Relaxed structures: I4/mmm BaO2(001) on Fd-3m MgIn2S4(100)

4 cells of BaO2(001) on 1 of MgIn2S4(100), with [010] along [011]; the film is strained by +0.4% and +0.4% in the plane and +0.1% along its normal. The learned potential PET-MAD placed the film on the substrate, for up to three pairs of terminations. DFT then relaxed up to 6 Å on each side of the interface, with the rest of the substrate held and the rest of the film rigid, and the same atoms of each slab alone.

The interface (24 Ba, 14 In, 7 Mg, 48 O and 28 S atoms), relaxed in r2SCAN+rVV10:
121
Lattice="7.6116 0 0 0 7.6116 0 0 0 53.76" pbc="T T F"
S 5.643 0.516 6.646
S 2.024 3.241 7.094
In 3.841 1.773 7.418
Mg 6.57 0.063 8.784
In 1.961 3.844 9.535
S 3.935 5.583 9.537
S 7.596 5.63 9.791
S 7.507 2.088 9.898
S 3.897 1.944 9.953
In 5.653 3.881 10.15
Mg 3.842 7.392 11.192
S 1.859 3.844 12.28
In 0.074 1.936 12.482
In 0.106 5.737 12.475
S 1.84 0.024 12.562
S 5.902 3.853 12.626
S 5.882 7.595 12.557
Mg 3.806 3.806 13.833
S 0 1.8 15.106
S 0 5.811 15.106
In 1.903 0 15.178
In 5.709 0 15.178
S 3.806 1.8 15.251
S 3.806 5.811 15.251
Mg 0 3.806 16.524
S 2.006 0 17.797
S 5.606 0 17.797
In 3.806 1.903 17.869
S 2.006 3.806 17.942
S 5.606 3.806 17.942
In 3.806 5.709 17.869
Mg 0 0 19.215
S 7.589 2.082 20.445
S 3.814 2.051 20.518
S 3.794 5.625 20.484
In 1.879 3.871 20.579
In 5.698 3.886 20.599
S 7.592 5.675 20.761
Mg 3.933 7.599 21.883
In 7.573 1.862 22.939
S 1.734 3.764 23.166
S 1.88 0.152 23.299
S 5.806 3.788 23.253
S 5.814 0.145 23.457
In 7.591 5.832 23.475
Mg 3.742 2.614 24.046
S 0.413 5.839 25.96
In 1.953 0.025 26.072
S 3.487 1.788 26.243
O 1.551 7.288 28.35
O 1.681 3.59 28.639
O 5.512 3.654 28.603
O 5.439 7.438 28.619
Ba 7.366 1.743 29.335
Ba 3.597 5.503 29.344
Ba 7.364 5.511 29.265
Ba 3.65 1.796 29.36
O 1.772 7.525 29.81
O 5.505 3.644 30.091
O 1.65 3.654 30.123
O 5.507 7.412 30.105
O 3.571 1.713 31.986
O 7.403 1.703 31.982
O 3.565 5.546 31.982
O 7.41 5.556 31.981
Ba 1.677 3.63 32.715
Ba 5.495 3.636 32.727
Ba 1.678 7.432 32.733
Ba 5.487 7.432 32.712
O 3.585 1.727 33.462
O 7.391 1.727 33.462
O 3.585 5.532 33.462
O 7.391 5.532 33.462
O 1.682 3.629 35.382
O 5.488 3.629 35.382
O 1.682 7.435 35.382
O 5.488 7.435 35.382
Ba 3.585 1.727 36.127
Ba 7.391 1.727 36.127
Ba 3.585 5.532 36.127
Ba 7.391 5.532 36.127
O 1.682 3.629 36.873
O 5.488 3.629 36.873
O 1.682 7.435 36.873
O 5.488 7.435 36.873
O 3.585 1.727 38.793
O 7.391 1.727 38.793
O 3.585 5.532 38.793
O 7.391 5.532 38.793
Ba 1.682 3.629 39.539
Ba 5.488 3.629 39.539
Ba 1.682 7.435 39.539
Ba 5.488 7.435 39.539
O 3.585 1.727 40.284
O 7.391 1.727 40.284
O 3.585 5.532 40.284
O 7.391 5.532 40.284
O 1.682 3.629 42.205
O 5.488 3.629 42.205
O 1.682 7.435 42.205
O 5.488 7.435 42.205
Ba 3.579 1.72 42.94
Ba 7.385 1.72 42.94
Ba 3.579 5.526 42.94
Ba 7.385 5.526 42.94
O 1.678 3.63 43.684
O 5.484 3.63 43.684
O 1.678 7.436 43.684
O 5.484 7.436 43.684
O 3.579 1.72 45.579
O 7.385 1.72 45.579
O 3.579 5.526 45.579
O 7.385 5.526 45.579
Ba 1.676 3.616 46.315
Ba 5.482 3.616 46.315
Ba 1.676 7.422 46.315
Ba 5.482 7.422 46.315
O 3.581 1.718 47.073
O 7.387 1.718 47.073
O 3.581 5.524 47.073
O 7.387 5.524 47.073

The strained slab of I4/mmm BaO2(001) alone (24 Ba and 48 O atoms), relaxed in r2SCAN+rVV10:
72
Lattice="7.6116 0 0 0 7.6116 0 0 0 32" pbc="T T F"
O 1.688 3.63 6.747
O 5.494 3.63 6.748
O 1.688 7.436 6.748
O 5.494 7.436 6.748
Ba 3.59 1.726 7.519
Ba 7.396 1.726 7.519
Ba 3.591 5.531 7.519
Ba 7.396 5.532 7.519
O 1.687 3.631 8.238
O 5.493 3.631 8.238
O 1.687 7.437 8.238
O 5.493 7.437 8.237
O 3.591 1.732 10.151
O 7.397 1.732 10.15
O 3.591 5.537 10.151
O 7.397 5.537 10.151
Ba 1.689 3.632 10.888
Ba 5.495 3.632 10.888
Ba 1.689 7.438 10.888
Ba 5.495 7.438 10.888
O 3.593 1.732 11.629
O 7.398 1.732 11.629
O 3.593 5.538 11.629
O 7.398 5.538 11.629
O 1.69 3.635 13.549
O 5.496 3.635 13.549
O 1.69 7.441 13.549
O 5.496 7.441 13.549
Ba 3.593 1.732 14.295
Ba 7.399 1.732 14.295
Ba 3.593 5.538 14.295
Ba 7.399 5.538 14.295
O 1.69 3.635 15.04
O 5.496 3.635 15.04
O 1.69 7.441 15.04
O 5.496 7.441 15.04
O 3.593 1.732 16.96
O 7.399 1.732 16.96
O 3.593 5.538 16.96
O 7.399 5.538 16.96
Ba 1.69 3.635 17.706
Ba 5.496 3.635 17.706
Ba 1.69 7.441 17.706
Ba 5.496 7.441 17.706
O 3.593 1.732 18.451
O 7.398 1.732 18.451
O 3.593 5.538 18.451
O 7.398 5.538 18.451
O 1.69 3.635 20.372
O 5.496 3.635 20.372
O 1.69 7.441 20.372
O 5.496 7.441 20.372
Ba 3.587 1.726 21.107
Ba 7.393 1.726 21.107
Ba 3.587 5.531 21.107
Ba 7.393 5.531 21.107
O 1.686 3.636 21.851
O 5.492 3.636 21.851
O 1.686 7.441 21.851
O 5.492 7.441 21.851
O 3.587 1.726 23.746
O 7.393 1.726 23.746
O 3.587 5.532 23.746
O 7.393 5.532 23.746
Ba 1.684 3.621 24.482
Ba 5.49 3.621 24.482
Ba 1.684 7.427 24.482
Ba 5.49 7.427 24.482
O 3.589 1.723 25.24
O 7.394 1.723 25.24
O 3.589 5.529 25.24
O 7.394 5.529 25.24
